Relaxed structures from a DFT study of Zn on W's site at the 1/2⟨111⟩ edge dislocation in W (Im-3m)

They can include metastable forms and reference structures, such as a clean host or a free molecule. Learned potentials proposed many of the starting structures, and made any amorphous part.

The defect in the dipole's cell (W608Zn), relaxed in PBEsol with the first 428 atoms held:
609
Lattice="39.8148 0 0 0.4843 31.2347 -2.5757 0 0 7.7272" pbc="T T T"
W 19.298 15.622 -1.289
W 0.711 15.689 -1.291
W 3.355 15.82 -1.294
W 16.659 15.759 -1.286
W 6.01 15.929 -1.294
W 14.012 15.882 -1.284
W 8.679 15.984 -1.291
W 11.351 15.967 -1.287
W 3.272 20.339 -1.292
W 16.762 20.297 -1.286
W 5.967 20.417 -1.292
W 11.377 20.444 -1.288
W 14.076 20.389 -1.286
W 8.672 20.455 -1.29
W 3.152 24.807 -1.289
W 16.925 24.777 -1.291
W 5.909 24.88 -1.291
W 8.663 24.918 -1.29
W 11.415 24.911 -1.289
W 14.168 24.861 -1.289
W 19.92 29.047 -1.291
W 40.011 29.091 -1.287
W 3.028 29.21 -1.289
W 17.08 29.177 -1.29
W 5.849 29.31 -1.29
W 14.257 29.289 -1.29
W 8.653 29.368 -1.291
W 11.45 29.361 -1.29
W 5.374 9.097 -0.057
W 7.901 9.272 -0.063
W 0.574 0.068 -0.001
W 17.627 0.074 -0.002
W 3.426 0.197 -0.001
W 14.772 0.211 -0.003
W 6.273 0.311 -0.003
W 11.928 0.324 0
W 9.102 0.365 -0.002
W 26.237 4.12 -0.001
W 29.012 4.095 0
W 31.789 4.123 0.001
W 23.455 4.192 0
W 34.573 4.195 0
W 20.657 4.295 0.002
W 37.372 4.295 -0.003
W 0.37 4.408 -0.006
W 17.84 4.415 0.005
W 3.21 4.536 -0.01
W 14.991 4.553 0.006
W 6.105 4.687 -0.01
W 12.079 4.715 -0.001
W 9.093 4.819 0
W 23.569 8.638 -0.002
W 26.292 8.576 -0.002
W 29.019 8.553 -0.001
W 31.748 8.574 0.001
W 34.474 8.634 0.002
W 20.855 8.729 0.001
W 37.193 8.722 -0.002
W 18.154 8.838 0.008
W 39.901 8.827 -0.008
W 2.76 8.949 -0.023
W 15.489 8.968 0.026
W 10.375 9.293 0.041
W 37.052 13.234 0.002
W 21.007 13.252 -0.003
W 18.364 13.384 -0.001
W 39.701 13.363 0
W 2.523 13.502 -0.004
W 15.731 13.528 0.002
W 5.157 13.643 -0.005
W 7.801 13.742 -0.004
W 13.098 13.666 0.002
W 10.452 13.753 0
W 18.472 17.949 0.001
W 2.43 18.047 -0.005
W 5.097 18.148 -0.005
W 15.82 18.071 0.002
W 7.779 18.21 -0.003
W 10.468 18.217 0
W 13.151 18.166 0.002
W 18.644 22.481 -0.005
W 2.308 22.552 -0.002
W 5.031 22.632 -0.004
W 15.933 22.578 -0.001
W 7.758 22.681 -0.003
W 10.486 22.687 -0.001
W 13.212 22.651 0
W 18.875 26.91 -0.005
W 2.158 26.983 0
W 16.072 27.02 -0.002
W 4.952 27.076 -0.002
W 7.733 27.134 -0.003
W 10.508 27.145 -0.002
W 13.285 27.104 -0.001
W 21.919 31.124 0
W 36.119 31.087 -0.002
W 38.972 31.217 -0.001
W 12.895 9.13 0.063
W 7.845 6.914 1.249
W 25.276 1.925 1.288
W 28.078 1.872 1.288
W 30.875 1.887 1.288
W 22.458 2.027 1.288
W 33.685 1.962 1.288
W 36.509 2.071 1.286
W 19.623 2.152 1.289
W 39.346 2.193 1.285
W 2.385 2.325 1.284
W 16.77 2.29 1.288
W 13.895 2.44 1.286
W 5.261 2.468 1.286
W 8.141 2.579 1.282
W 11.014 2.568 1.288
W 28.098 6.325 1.287
W 30.85 6.332 1.288
W 22.591 6.436 1.289
W 25.346 6.362 1.287
W 33.605 6.383 1.288
W 19.829 6.534 1.292
W 36.365 6.465 1.286
W 17.058 6.646 1.3
W 39.13 6.564 1.281
W 2.091 6.674 1.271
W 4.908 6.789 1.259
W 14.248 6.765 1.31
W 11.331 6.902 1.325
W 25.418 10.831 1.284
W 28.12 10.79 1.286
W 30.826 10.796 1.288
W 33.528 10.847 1.29
W 22.728 10.913 1.284
W 36.219 10.936 1.29
W 20.054 11.022 1.287
W 38.894 11.047 1.287
W 17.401 11.149 1.293
W 1.731 11.175 1.279
W 4.355 11.326 1.27
W 14.775 11.3 1.302
W 6.958 11.479 1.267
W 9.565 11.543 1.288
W 12.173 11.461 1.306
W 20.178 15.576 1.285
W 1.592 15.734 1.284
W 17.539 15.714 1.289
W 14.896 15.844 1.292
W 4.239 15.86 1.281
W 12.24 15.945 1.29
W 6.899 15.955 1.283
W 9.57 15.986 1.287
W 1.483 20.271 1.284
W 17.653 20.261 1.288
W 4.169 20.369 1.283
W 6.868 20.435 1.285
W 12.278 20.431 1.289
W 14.973 20.361 1.29
W 9.574 20.457 1.287
W 1.309 24.746 1.289
W 17.845 24.745 1.283
W 4.072 24.835 1.286
W 15.086 24.836 1.286
W 6.828 24.898 1.285
W 9.58 24.921 1.286
W 12.332 24.899 1.287
W 20.871 29.001 1.285
W 1.141 29.131 1.288
W 18.025 29.135 1.285
W 3.97 29.246 1.286
W 6.786 29.336 1.285
W 12.383 29.343 1.285
W 15.196 29.255 1.286
W 9.586 29.374 1.285
W 3.644 8.994 2.544
W 6.228 9.16 2.504
W 8.746 9.3 2.54
W 18.579 0.028 2.575
W 1.525 0.112 2.575
W 4.377 0.238 2.574
W 15.724 0.166 2.573
W 7.218 0.338 2.571
W 12.874 0.291 2.574
W 10.042 0.362 2.574
W 27.163 4.106 2.575
W 29.937 4.099 2.576
W 32.716 4.143 2.576
W 24.384 4.164 2.575
W 35.505 4.226 2.575
W 21.591 4.258 2.577
W 38.308 4.331 2.572
W 1.313 4.449 2.568
W 18.781 4.373 2.579
W 15.946 4.505 2.583
W 4.167 4.583 2.566
W 7.089 4.737 2.574
W 13.058 4.661 2.581
W 10.076 4.81 2.566
W 24.476 8.614 2.573
W 27.2 8.563 2.574
W 29.928 8.555 2.576
W 32.656 8.59 2.577
W 21.758 8.696 2.575
W 35.381 8.661 2.577
W 19.052 8.8 2.581
W 38.098 8.755 2.572
W 0.982 8.865 2.564
W 16.375 8.921 2.593
W 13.754 9.07 2.625
W 11.222 9.255 2.642
W 21.891 13.211 2.572
W 19.244 13.339 2.574
W 37.936 13.276 2.577
W 0.766 13.408 2.574
W 16.608 13.479 2.577
W 3.401 13.55 2.571
W 13.976 13.623 2.578
W 6.037 13.683 2.571
W 11.336 13.732 2.577
W 8.685 13.758 2.573
W 19.353 17.905 2.576
W 0.66 17.966 2.572
W 16.705 18.033 2.577
W 3.317 18.084 2.57
W 14.043 18.138 2.578
W 5.99 18.174 2.571
W 8.675 18.219 2.573
W 11.364 18.205 2.576
W 16.838 22.548 2.574
W 3.215 22.581 2.572
W 14.12 22.63 2.576
W 5.939 22.653 2.572
W 8.667 22.688 2.573
W 11.395 22.68 2.575
W 19.814 26.871 2.57
W 40.102 26.911 2.577
W 3.09 27.016 2.574
W 17.005 26.986 2.572
W 5.88 27.1 2.573
W 8.658 27.144 2.573
W 11.433 27.137 2.574
W 14.212 27.08 2.574
W 22.871 31.078 2.576
W 37.07 31.13 2.574
W 20.015 31.216 2.575
W 3.022 6.712 3.841
W 5.87 6.835 3.829
W 5.223 11.382 3.842
W 7.826 11.514 3.846
W 26.212 1.9 3.864
W 29.01 1.869 3.864
W 31.81 1.906 3.864
W 23.399 1.989 3.863
W 34.625 1.996 3.863
W 20.57 2.109 3.864
W 37.454 2.111 3.861
W 0.48 2.236 3.86
W 17.724 2.243 3.864
W 3.342 2.372 3.86
W 14.856 2.39 3.862
W 6.223 2.512 3.862
W 11.973 2.532 3.86
W 9.099 2.584 3.859
W 26.263 6.345 3.862
W 29.015 6.322 3.863
W 31.768 6.345 3.864
W 23.51 6.408 3.863
W 34.524 6.407 3.863
W 20.75 6.499 3.866
W 37.286 6.497 3.86
W 0.238 6.599 3.854
W 17.984 6.607 3.872
W 15.193 6.724 3.884
W 8.96 6.919 3.85
W 12.319 6.864 3.899
W 26.318 10.813 3.861
W 29.022 10.786 3.862
W 31.728 10.808 3.864
W 23.624 10.882 3.859
W 34.427 10.874 3.866
W 20.943 10.983 3.861
W 37.113 10.971 3.865
W 18.283 11.105 3.866
W 39.78 11.088 3.86
W 2.609 11.222 3.852
W 15.648 11.246 3.874
W 13.041 11.413 3.883
W 10.437 11.53 3.874
W 39.646 15.643 3.862
W 18.419 15.668 3.863
W 2.473 15.778 3.858
W 15.778 15.802 3.867
W 5.124 15.897 3.857
W 13.127 15.916 3.867
W 7.788 15.974 3.86
W 10.46 15.981 3.864
W 18.542 20.222 3.863
W 2.377 20.306 3.859
W 15.868 20.331 3.865
W 5.068 20.395 3.859
W 7.77 20.447 3.861
W 13.178 20.412 3.865
W 10.476 20.453 3.863
W 18.767 24.71 3.857
W 2.231 24.778 3.863
W 16.005 24.808 3.861
W 4.99 24.859 3.861
W 7.746 24.911 3.861
W 10.498 24.919 3.862
W 13.25 24.882 3.862
W 39.063 29.049 3.864
W 18.971 29.092 3.86
W 2.086 29.171 3.863
W 16.137 29.217 3.861
W 4.91 29.28 3.861
W 13.319 29.319 3.861
W 7.72 29.356 3.861
W 10.518 29.371 3.861
W 16.676 0.12 5.149
W 5.325 0.277 5.149
W 13.822 0.253 5.149
W 8.161 0.356 5.148
W 36.438 4.259 5.149
W 39.246 4.369 5.146
W 2.259 4.491 5.142
W 5.133 4.634 5.141
W 11.078 4.768 5.137
W 25.384 8.593 5.149
W 39.001 8.79 5.146
W 1.873 8.905 5.135
W 4.513 9.043 5.108
W 7.064 9.223 5.073
W 22.777 13.173 5.147
W 20.125 13.295 5.148
W 1.645 13.455 5.149
W 4.278 13.598 5.146
W 6.918 13.717 5.147
W 1.544 18.008 5.147
W 4.206 18.118 5.146
W 6.884 18.195 5.147
W 17.742 22.515 5.148
W 4.122 22.608 5.147
W 6.848 22.669 5.148
W 17.939 26.949 5.147
W 6.806 27.119 5.148
W 9.583 27.148 5.149
W 15.141 27.052 5.149
W 39.438 0.025 5.15
W 2.475 0.155 5.151
W 10.984 0.347 5.151
W 25.311 4.14 5.151
W 28.088 4.098 5.151
W 30.863 4.108 5.152
W 22.524 4.224 5.152
W 33.644 4.167 5.151
W 19.72 4.334 5.154
W 16.896 4.459 5.158
W 14.028 4.606 5.156
W 8.095 4.783 5.159
W 28.11 8.556 5.15
W 30.838 8.562 5.152
W 33.565 8.611 5.153
W 22.663 8.666 5.15
W 36.287 8.69 5.151
W 19.952 8.763 5.154
W 17.263 8.878 5.163
W 14.616 9.017 5.187
W 12.057 9.2 5.225
W 9.556 9.3 5.156
W 38.819 13.319 5.152
W 17.486 13.431 5.151
W 14.854 13.577 5.154
W 12.218 13.703 5.154
W 9.568 13.762 5.15
W 17.589 17.992 5.153
W 14.932 18.106 5.154
W 9.572 18.221 5.15
W 12.259 18.189 5.153
W 1.403 22.52 5.151
W 15.027 22.606 5.151
W 9.577 22.69 5.15
W 12.304 22.668 5.151
W 1.223 26.947 5.152
W 4.022 27.047 5.15
W 12.358 27.123 5.15
W 23.822 31.034 5.152
W 20.968 31.17 5.151
W 38.021 31.173 5.15
W 27.145 1.883 6.44
W 29.943 1.875 6.44
W 32.746 1.932 6.439
W 24.338 1.955 6.439
W 35.567 2.032 6.438
W 21.515 2.067 6.44
W 18.675 2.197 6.44
W 38.399 2.151 6.436
W 1.431 2.28 6.436
W 15.814 2.339 6.439
W 4.301 2.42 6.437
W 12.933 2.49 6.436
W 7.182 2.55 6.436
W 10.057 2.582 6.439
W 27.181 6.332 6.438
W 29.933 6.325 6.439
W 24.428 6.383 6.439
W 32.686 6.362 6.44
W 35.444 6.435 6.438
W 21.671 6.467 6.441
W 38.208 6.53 6.435
W 1.163 6.636 6.426
W 18.907 6.569 6.446
W 3.961 6.749 6.413
W 6.849 6.882 6.393
W 27.219 10.799 6.437
W 29.924 10.788 6.439
W 32.629 10.825 6.441
W 21.835 10.947 6.436
W 24.52 10.855 6.435
W 35.324 10.903 6.442
W 38.005 11.008 6.439
W 0.849 11.131 6.433
W 19.167 11.063 6.44
W 16.523 11.196 6.447
W 3.483 11.273 6.424
W 6.089 11.435 6.417
W 8.694 11.537 6.429
W 16.128 6.685 6.456
W 13.293 6.811 6.466
W 10.273 6.922 6.451
W 13.906 11.357 6.457
W 11.304 11.501 6.455
W 29.911 19.701 -1.283
W 27.307 19.76 -1.31
W 32.518 19.799 -1.266
W 24.707 19.901 -1.31
W 35.118 19.964 -1.272
W 22.085 20.054 -1.299
W 37.749 20.111 -1.282
W 0.592 20.234 -1.29
W 19.434 20.182 -1.291
W 28.276 24.314 -1.324
W 25.296 24.44 -1.32
W 34.615 24.488 -1.261
W 22.468 24.559 -1.308
W 37.425 24.606 -1.275
W 0.386 24.713 -1.285
W 19.689 24.673 -1.296
W 28.535 28.655 -1.291
W 31.399 28.677 -1.283
W 25.658 28.761 -1.287
W 34.28 28.81 -1.288
W 22.777 28.907 -1.29
W 37.157 28.959 -1.287
W 31.705 24.339 -1.248
W 26.575 22.06 -0.088
W 29.024 13.024 -0.001
W 31.712 13.048 0.001
W 23.665 13.141 -0.005
W 26.337 13.058 -0.004
W 34.39 13.122 0.004
W 29.029 17.486 -0.002
W 31.682 17.522 0.004
W 26.389 17.555 -0.005
W 34.32 17.642 0.006
W 23.75 17.677 -0.006
W 21.116 17.817 -0.002
W 36.953 17.785 0.003
W 39.593 17.922 -0.002
W 29.08 21.952 -0.01
W 24.001 22.235 -0.035
W 34.089 22.191 0.046
W 36.723 22.336 0.02
W 21.343 22.367 -0.015
W 39.41 22.453 0.003
W 30.471 26.424 0.004
W 27.502 26.48 0.004
W 24.559 26.646 -0.009
W 33.438 26.593 0.008
W 36.325 26.747 0.008
W 21.697 26.785 -0.009
W 39.161 26.873 0.003
W 27.611 30.897 -0.001
W 30.434 30.881 0.001
W 24.771 30.994 0
W 33.265 30.958 0.002
W 31.548 21.997 0.111
W 26.268 24.398 1.244
W 25.471 15.335 1.282
W 28.136 15.265 1.284
W 30.808 15.27 1.289
W 33.472 15.345 1.291
W 22.82 15.447 1.283
W 36.124 15.463 1.291
W 38.766 15.598 1.287
W 28.19 19.734 1.284
W 30.784 19.72 1.298
W 25.576 19.848 1.264
W 33.382 19.853 1.313
W 22.963 20.009 1.274
W 35.99 20.018 1.3
W 20.319 20.14 1.283
W 38.633 20.154 1.291
W 29.433 24.264 1.299
W 32.702 24.388 1.329
W 23.403 24.52 1.265
W 35.562 24.529 1.31
W 20.613 24.636 1.276
W 38.354 24.644 1.297
W 29.489 28.648 1.288
W 26.617 28.718 1.287
W 32.358 28.714 1.291
W 23.734 28.859 1.286
W 35.242 28.863 1.289
W 38.11 29.004 1.289
W 27.433 22.028 2.475
W 24.883 22.187 2.527
W 27.232 13.041 2.573
W 29.92 13.025 2.576
W 24.554 13.109 2.571
W 32.606 13.068 2.578
W 35.279 13.158 2.579
W 27.264 17.516 2.569
W 29.915 17.481 2.576
W 24.627 17.633 2.568
W 32.565 17.552 2.582
W 35.198 17.689 2.581
W 21.994 17.771 2.572
W 37.832 17.833 2.576
Zn 29.902 21.918 2.617
W 34.949 22.244 2.61
W 22.236 22.326 2.556
W 19.55 22.443 2.568
W 37.614 22.377 2.587
W 0.497 22.487 2.578
W 28.491 26.435 2.583
W 31.466 26.471 2.578
W 25.526 26.595 2.565
W 34.405 26.647 2.583
W 22.645 26.741 2.566
W 37.274 26.791 2.582
W 28.553 30.881 2.575
W 31.374 30.898 2.579
W 25.72 30.955 2.575
W 34.213 30.997 2.576
W 32.372 22.086 2.669
W 26.44 19.802 3.834
W 23.837 19.958 3.845
W 27.222 24.353 3.82
W 24.339 24.483 3.835
W 21.537 24.598 3.848
W 26.359 15.307 3.859
W 29.027 15.26 3.863
W 31.698 15.286 3.867
W 23.703 15.407 3.858
W 34.359 15.38 3.869
W 21.06 15.534 3.86
W 37.005 15.507 3.866
W 29.037 19.7 3.858
W 31.631 19.771 3.867
W 34.246 19.908 3.883
W 21.202 20.098 3.856
W 36.867 20.067 3.871
W 39.519 20.195 3.864
W 30.646 24.257 3.874
W 33.666 24.447 3.898
W 36.494 24.567 3.88
W 39.278 24.679 3.87
W 27.577 28.677 3.861
W 30.445 28.655 3.869
W 24.694 28.81 3.863
W 33.32 28.762 3.866
W 36.2 28.911 3.864
W 21.821 28.955 3.861
W 28.259 21.961 5.047
W 28.127 13.029 5.15
W 25.444 13.08 5.146
W 28.148 17.497 5.148
W 25.507 17.592 5.144
W 22.872 17.725 5.145
W 25.733 22.132 5.087
W 23.123 22.282 5.122
W 20.448 22.405 5.142
W 29.48 26.408 5.149
W 26.499 26.544 5.148
W 23.598 26.696 5.141
W 20.754 26.829 5.144
W 30.815 13.033 5.152
W 33.498 13.093 5.155
W 36.166 13.194 5.155
W 30.801 17.499 5.155
W 33.438 17.601 5.155
W 36.075 17.736 5.156
W 20.236 17.862 5.151
W 38.711 17.878 5.15
W 30.72 21.951 5.218
W 33.231 22.13 5.219
W 35.836 22.292 5.174
W 38.51 22.417 5.16
W 32.448 26.524 5.155
W 35.37 26.7 5.16
W 38.219 26.833 5.156
W 26.666 30.923 5.15
W 29.492 30.874 5.152
W 32.318 30.924 5.155
W 35.164 31.04 5.152
W 27.245 15.28 6.436
W 29.918 15.261 6.439
W 32.588 15.311 6.443
W 24.586 15.369 6.433
W 35.242 15.42 6.443
W 21.939 15.489 6.435
W 37.886 15.552 6.441
